Relaxed structures: amorphous As24Sb23Si11.5Te41.5

A learned potential made each cell by melting and quenching, and set its density. DFT then relaxed only the atoms.

A cell of the glass (As19Sb19Si9Te33), relaxed in r2SCAN-D3:
80
Lattice="13.6843 0 0 0 13.6843 0 0 0 13.6843" pbc="T T T"
Te 0.204 1.162 0.341
As 6.263 13.088 0.318
Te 8.363 9.789 0.403
As 9.967 0.586 0.521
As 2.8 3.303 0.701
As 4.762 4.854 0.73
Te 12.212 7.846 0.763
As 6.359 1.585 1.439
As 6.575 8.096 1.44
Sb 8.405 6.111 1.707
Si 10.387 9.134 1.827
Sb 2.135 12.36 1.789
Te 10.774 3.717 2.089
Sb 0.455 10.01 2.144
Te 4.521 10.89 2.187
Te 2.638 6.93 2.504
Te 11.567 11.297 2.587
Sb 8.685 1.317 2.797
Si 3.12 2.592 2.977
As 4.479 0.675 3.445
As 9.508 7.744 3.539
Te 8.061 12.266 3.515
Sb 11.813 6.318 3.602
Te 6.939 4.723 3.709
Sb 4.586 8.529 3.671
Te 0.955 1.582 3.949
Sb 3.547 4.843 4.414
As 6.204 1.584 4.975
Te 0.853 4.785 5.362
Te 12.525 8.406 5.366
Te 1.224 11.295 5.415
Te 10.656 4.367 5.522
Sb 2.915 0.392 5.685
Si 7.129 13.165 5.682
As 2.63 9.094 5.767
Sb 8.369 5.929 5.974
Si 0.982 7.274 6.013
Sb 11.039 13.116 6.09
Te 5.338 11.623 6.539
As 6.638 9.303 6.745
Te 4.472 2.529 6.751
Te 12.383 1.679 7.168
As 8.715 0.16 7.346
As 8.944 9.93 7.375
As 12.021 11.259 7.768
Si 0.56 12.095 7.812
Te 4.847 5.895 7.934
As 0.992 0.755 8.004
Te 7.243 4.498 8.152
Te 10.696 6.813 8.194
Si 3.03 9.107 8.17
Te 1.628 7.011 8.484
Si 8.632 11.892 8.684
Sb 5.447 8.459 9.057
Te 2.243 11.193 9.456
Sb 9.075 8.549 9.717
Si 10.788 11.938 9.665
Sb 10.36 4.464 9.758
Sb 5.225 0.33 10.026
Te 13.156 4.007 10.162
Te 6.672 11.373 10.228
Te 3.315 2.764 10.547
Te 11.541 0.407 10.728
Sb 1.058 0.838 10.694
Te 7.691 1.552 10.694
Sb 13.115 6.809 10.863
Te 11.045 9.983 11.225
Te 7.204 6.201 11.662
Te 4.159 6.151 12.14
Te 10.563 6.061 12.193
Sb 8.387 13.081 12.365
As 4.33 13.449 12.548
As 5.878 8.161 12.707
Si 4.212 2.107 12.851
Te 1.325 6.72 12.896
As 6.335 3.188 13.249
Te 1.149 10.907 13.219
As 10.026 2.881 13.341
Sb 12.138 12.746 13.304
Sb 12.575 3.654 13.358

A cell of the glass (As20Sb18Si9Te34), relaxed in r2SCAN-D3:
81
Lattice="13.7396 0 0 0 13.7396 0 0 0 13.7396" pbc="T T T"
Sb 13.022 0.923 0.498
As 3.855 5.325 0.598
As 1.005 12.588 0.644
As 12.895 5.225 0.667
Sb 12.321 10.002 1.032
As 7.562 1.479 1.13
Sb 8.374 11.107 1.122
As 3.145 13.715 1.186
Si 2.097 3.924 1.426
Te 10.755 7.68 1.653
Sb 2.565 7.415 1.796
Te 6.828 7.235 1.947
Te 11.065 3.872 1.969
Te 10.795 11.997 2.292
As 0.756 5.549 2.576
Te 3.728 11.755 2.848
Si 1.199 11.822 2.913
Sb 2.691 1.929 3.005
Te 7.048 13.554 2.951
Sb 8.625 9.03 3.117
Sb 13.535 1.787 3.222
Te 0.178 9.544 3.317
Te 10.058 1.152 4.306
Te 7.958 3.032 4.367
Sb 11.381 5.551 4.432
Te 0.235 13.202 4.768
Te 3.601 4.569 5.066
As 3.268 7.184 5.272
Te 6.167 10.167 5.464
Te 7.402 6.464 5.655
Te 13.203 3.714 5.932
As 9.303 4.678 5.976
Te 0.739 7.266 6.026
Sb 5.837 1.851 6.086
Te 11.026 8.063 6.202
As 4.704 12.184 6.657
Sb 11.075 2.027 6.778
Te 7.881 0.104 7.066
As 8.201 10.236 7.114
Si 8.773 7.903 7.257
Te 11.679 13.075 7.445
Te 2.827 10.608 7.509
Si 3.993 4.674 7.586
Te 4.252 7.165 7.836
As 3.109 0.85 7.887
As 1.03 2.218 8.001
As 5.887 3.421 8.302
Si 0.618 6.055 8.267
Si 6.23 12.595 8.535
As 2.055 4.252 8.917
Te 12.1 5.162 8.873
Sb 1.495 12.673 9.041
Sb 12.503 9.062 9.237
As 6.878 10.401 9.2
Si 4.533 1.858 9.527
Te 8.537 6.945 9.612
Te 9.482 2.574 9.731
As 1.16 7.811 9.735
Sb 11.414 13.488 10.227
Te 13.681 1.466 10.43
As 5.796 0.106 10.548
Te 8.995 11.108 10.528
Te 4.803 6.605 10.835
Sb 11.134 7.082 10.826
Sb 3.694 9.679 11.08
Te 12.952 11.186 11.104
Si 7.674 1.489 11.15
Te 2.963 12.48 11.406
Sb 3.057 2.665 11.599
As 6.545 3.5 11.838
As 0.878 6.429 11.82
Te 10.659 3.469 12.104
Si 3.088 5.311 12.07
Sb 9.614 9.355 12.823
Sb 7.057 7.984 12.932
Te 8.834 0.179 13.032
Te 5.563 10.435 12.997
Te 1.578 8.603 13.082
Te 8.434 4.732 13.206
As 0.539 3.272 13.46
Te 5.164 2.184 13.666

A cell of the glass (As19Sb19Si9Te33), relaxed in r2SCAN-D3:
80
Lattice="13.6843 0 0 0 13.6843 0 0 0 13.6843" pbc="T T T"
Sb 12.743 12.496 0.025
Te 4.431 1.748 0.124
Te 0.236 5.334 0.173
As 13.294 1.438 0.432
As 2.545 12.416 0.424
Te 7.198 1.905 0.56
Sb 11.184 5.114 0.754
Te 8.162 6.703 0.911
Te 10.894 2.306 0.97
Si 4.834 11.807 0.981
As 4.643 9.504 1.546
Sb 1.944 9.947 1.517
Te 4.096 5.204 1.758
Sb 8.083 9.664 1.775
Si 6.549 5.389 2.319
Te 2.469 0.114 2.725
Si 0.113 1.12 2.725
As 7.751 3.346 2.682
Te 12.002 11.434 2.666
Te 8.272 12.521 2.844
As 5.602 12.942 3.016
Te 0.817 6.996 3.38
Te 11.424 5.622 3.553
Sb 9.466 7.564 3.589
As 0.35 3.204 3.859
Si 12.389 13.509 4.044
Sb 3.521 6.583 4.162
Sb 2.083 11.108 4.187
As 5.99 2.598 4.25
As 10.568 1.314 4.447
Sb 4.987 10.706 4.357
Te 6.688 6.56 4.631
Te 2.334 2.28 5.341
Te 8.427 11.003 5.266
As 12.121 2.979 5.476
Si 6.598 4.253 5.824
As 6.774 0.883 5.904
As 0.23 7.561 5.894
Si 3.026 4.648 5.963
As 13.648 12.917 6
As 12.184 10.84 6.322
Te 2.45 8.933 6.352
As 8.884 4.003 6.456
Te 9.985 8.304 6.525
Si 10.444 0.626 6.739
Si 10.172 11.993 6.891
Te 0.825 5.285 7.102
Te 4.571 11.815 7.089
Si 8.515 1.832 7.312
Sb 12.874 1.315 7.488
Te 4.805 1.519 7.545
As 4.894 4.282 7.512
Sb 11.064 6.395 8.237
Sb 1.511 10.986 8.248
Sb 5.653 7.236 8.329
As 12.983 9.518 8.296
As 8.678 5.354 8.492
Te 6.099 10.14 8.6
Te 9.332 11.464 9.228
Te 3.037 7.254 9.444
Te 7.861 1.783 9.78
Sb 10.555 0.096 10.426
Te 2.36 2.992 10.436
Te 12.086 3.281 10.411
Te 13.306 12.926 10.423
Sb 3.14 10.068 10.522
Te 3.053 13.267 10.475
As 6.861 7.072 10.701
Sb 12.126 10.324 10.69
Sb 9.334 4.05 10.761
As 4.519 1.653 11.12
Sb 13.366 5.836 11.146
Te 10.726 7.06 11.074
Te 5.978 4.811 11.474
Sb 3.132 5.471 11.605
Te 0.801 9.162 11.936
Sb 7.622 9.934 12.629
Te 6.299 12.369 12.659
Te 5.249 8.394 12.791
Te 9.965 12.699 13.016

A cell of the glass (As20Sb18Si10Te34), relaxed in r2SCAN-D3:
82
Lattice="13.7838 0 0 0 13.7838 0 0 0 13.7838" pbc="T T T"
As 12.632 0.031 0.037
Si 13.775 9.159 0.093
As 1.712 10.768 0.219
As 8.167 4.609 0.446
As 3.454 7.557 0.676
As 11.705 10.148 0.92
Te 4.826 13.049 1.043
Sb 6.827 2.366 1.15
Te 0.769 7.061 1.245
Sb 9.379 0.973 1.3
Te 2.87 3.075 1.828
As 12.407 12.325 2
Si 0.856 11.727 2.249
Te 11.846 6.151 2.396
Te 8.158 8.573 2.591
Te 8.517 12.248 2.735
As 2.14 13.68 2.799
Sb 8.76 5.8 2.943
Te 5.826 5.082 3.026
Si 6.101 12.827 3.286
Sb 5.45 7.874 3.363
Te 9.679 2.63 3.565
Te 0.232 1.235 4.104
Sb 1.325 3.874 4.051
Te 2.42 7.092 4.298
As 1.107 10.389 4.312
As 4.896 10.998 4.269
Te 11.917 7.965 4.478
Si 2.757 12.134 4.589
As 6.169 0.938 4.849
Sb 8.809 0.363 5.267
Te 12.876 11.655 5.435
Te 3.491 3.514 5.889
As 5.889 6.742 5.904
Te 9.234 6.109 6.079
Sb 7.168 4.184 6.169
Si 3.627 6.021 6.163
As 2.699 13.734 6.348
Te 13.621 6.86 6.436
Sb 11.331 4.196 6.471
Te 8.239 11.28 6.493
Si 5.727 11.381 6.496
Si 5.074 13.593 6.73
Te 9.347 2.375 7.483
Te 6.533 7.868 8.201
Si 5.076 9.871 8.218
Sb 13.274 11.183 8.195
Te 1.123 2.527 8.331
Te 2.613 9.285 8.282
Te 2.711 6.411 8.468
Te 2.148 12.4 8.527
Te 11.762 13.547 8.492
Te 12.064 5.901 8.618
Te 6.159 4.219 8.814
Te 5.652 0.785 9.08
Te 10.203 9.546 9.175
Sb 8.597 11.915 9.569
As 13.752 0.801 9.959
Sb 8.682 4.573 10.059
As 6.146 10.788 10.206
Sb 2.961 3.267 10.353
As 4.753 12.662 10.846
Te 12.332 2.502 11.327
Sb 8.896 2.015 11.381
Te 13.603 8.404 11.392
As 7.95 7.857 11.479
Si 11.206 9.18 11.478
Te 3.846 8.097 11.904
Te 1.535 5.041 12.056
Sb 6.823 5.536 12.09
Te 2.412 1.185 12.212
Te 11.232 5.61 12.233
Sb 0.203 12.149 12.225
As 6.336 2.018 12.317
As 11.442 11.267 12.556
Si 6.224 13.45 12.634
Sb 6.191 9.522 12.652
Te 8.448 12.239 12.693
As 9.888 7.806 12.982
As 10.094 3.418 13.367
Sb 0.319 2.416 13.665
Sb 3.842 5.008 13.771

A cell of the glass (As19Sb19Si9Te33), relaxed in r2SCAN-D3:
80
Lattice="13.6843 0 0 0 13.6843 0 0 0 13.6843" pbc="T T T"
Si 9.737 1.261 0.054
As 9.161 3.569 0.328
Te 6.62 6.472 0.295
Sb 11.758 4.262 0.502
Te 10.749 7.049 0.867
Te 2.58 12.92 0.962
Sb 12.739 8.99 1.192
Te 8.752 13.429 1.754
Sb 0.194 1.12 1.951
Te 5.98 2.877 2.069
Sb 1.463 5.905 2.233
As 4.081 6.455 2.409
As 8.542 3.406 2.723
As 8.549 5.949 2.687
Te 8.096 9.48 2.719
Te 12.758 12.355 2.744
As 4.249 8.848 3.08
Te 12.093 3.142 3.218
Sb 10.752 0.135 4.066
Te 5.339 12.852 4.084
Te 0.551 7.723 4.167
Si 4.907 3.26 4.311
Si 6.348 8.674 4.277
As 6.713 6.303 4.403
Sb 10.376 9.436 4.599
Te 2.634 2.163 4.653
As 4.389 5.546 4.665
Te 10.387 5.923 4.662
Si 2.657 9.006 4.837
Te 1.878 11.383 4.935
Sb 7.406 0.527 5.426
As 9.405 11.846 5.371
Te 13.125 0.328 6.042
As 6.368 2.958 6.125
Sb 8.189 5.741 6.533
As 6.589 9.553 6.531
Sb 4.121 12.28 6.507
As 8.765 8.412 6.587
Sb 12.448 2.973 6.653
Te 12.371 10.012 6.908
As 2.932 1.005 6.973
Te 3.156 8.32 7.268
As 5.627 7.435 7.424
Te 12.61 6.253 7.545
Sb 10.802 12.337 7.623
Si 4.745 2.37 7.727
Te 9.839 2.403 7.679
Te 6.984 13.203 8.026
Te 3.594 4.558 8.328
Si 11.716 8.307 8.642
Te 1.004 11.845 8.652
Te 0.316 2.681 9.035
As 9.369 8.402 8.963
As 5.813 1.42 9.653
Sb 9.248 10.934 9.742
Si 5.736 7.365 9.834
Sb 1.322 9.271 9.815
Sb 13.604 5.241 10.129
As 7.398 5.605 10.11
Sb 11.12 1.983 10.216
Te 3.345 0.613 10.51
Sb 4.492 11.578 10.531
As 3.603 7.027 10.767
As 12.586 8.632 10.821
Te 13.115 12.696 10.756
Si 3.73 4.683 10.889
Te 10.966 4.742 11.068
Si 11.486 10.713 11.068
As 6.392 9.213 11.197
Te 8.835 0.715 11.436
Te 6.046 3.872 11.546
Sb 8.322 7.44 12.006
Te 2.424 10.513 12.147
Te 2.008 3.717 12.372
Te 6.089 12.288 12.71
Sb 4.531 8.28 12.966
Sb 4.34 0.796 13.298
Te 12.266 1.209 13.253
Te 1.01 7.319 13.515
Te 11.013 10.901 13.512

A cell of the glass (As19Sb19Si9Te34), relaxed in r2SCAN-D3:
81
Lattice="13.7502 0 0 0 13.7502 0 0 0 13.7502" pbc="T T T"
Te 9.87 3.503 0.243
As 4.246 12.335 0.477
Sb 9.878 0.726 0.965
Te 11.767 8.353 1.155
Te 0.588 0.097 1.268
Te 8.434 7.499 1.402
Sb 1.191 10.512 1.42
As 6.447 12.821 1.445
Sb 5.599 8.115 1.62
Te 10.079 11.126 1.606
Si 5.883 1.331 1.672
Te 2.681 3.862 1.68
Sb 13.497 6.158 1.744
Sb 0.024 2.922 1.781
Te 2.192 7.754 1.768
As 8.199 4.121 2.187
As 3.333 11.599 2.694
Si 3.896 1.876 2.872
Si 8.789 9.469 2.995
Si 2.414 0.033 3.214
Te 7.845 1.757 3.276
Sb 12.462 13.138 3.517
Si 12.131 8.799 3.624
Sb 10.322 4.806 3.662
Te 6.485 9.94 3.791
As 13.662 10.63 3.791
Te 5.214 5.708 4.298
Te 13.419 6.761 4.496
Te 11.204 2.238 4.676
Sb 0.246 2.823 4.698
As 5.071 2.95 4.683
As 10.156 8.951 4.931
As 0.832 0.219 5.036
Te 4.775 13.615 5.179
Te 10.351 11.531 5.575
Te 8.624 5.505 5.744
Sb 3.489 9.833 5.841
Sb 3.201 6.808 5.908
As 0.781 9.728 5.928
As 3.328 3.277 6.394
As 3.262 0.859 7.039
Te 7.33 1.928 7.301
As 0.441 11.613 7.436
Te 7.741 8.424 7.509
Si 11.797 11.59 7.678
As 5.234 4.138 7.764
Sb 10.267 6.749 7.793
Te 11.308 0.282 8.192
Te 0.826 3.602 8.405
Sb 4.576 6.717 8.449
Te 10.961 3.815 8.553
Te 3.626 10.034 8.706
As 5.005 0.687 8.835
Sb 13.676 7.716 8.906
As 11.062 9.813 8.999
Si 8.605 3.043 9.13
Te 7.582 12.08 9.131
Si 1.09 10.087 9.162
Si 8.677 9.854 9.316
Sb 2.056 5.83 9.549
Te 4.478 3.032 9.959
Te 7.334 4.946 10.24
As 9.805 13.226 10.232
Te 3.346 13.121 10.566
Sb 9.811 6.294 10.666
Sb 13.615 1.793 10.794
As 9.134 1.721 11.032
Te 0.547 11.392 11.242
Te 12.835 7.654 11.602
Te 8.589 8.748 11.596
Sb 11.648 10.264 11.578
As 6.917 0.887 11.749
Te 2.372 1.421 12.114
Te 13.232 4.2 12.193
Sb 2.268 4.875 12.346
Te 5.162 6.61 12.644
Sb 2.619 7.76 12.64
Te 11.828 0.034 12.706
Te 5.007 10.026 13.237
As 7.995 13.045 13.303
Te 5.998 2.769 13.385
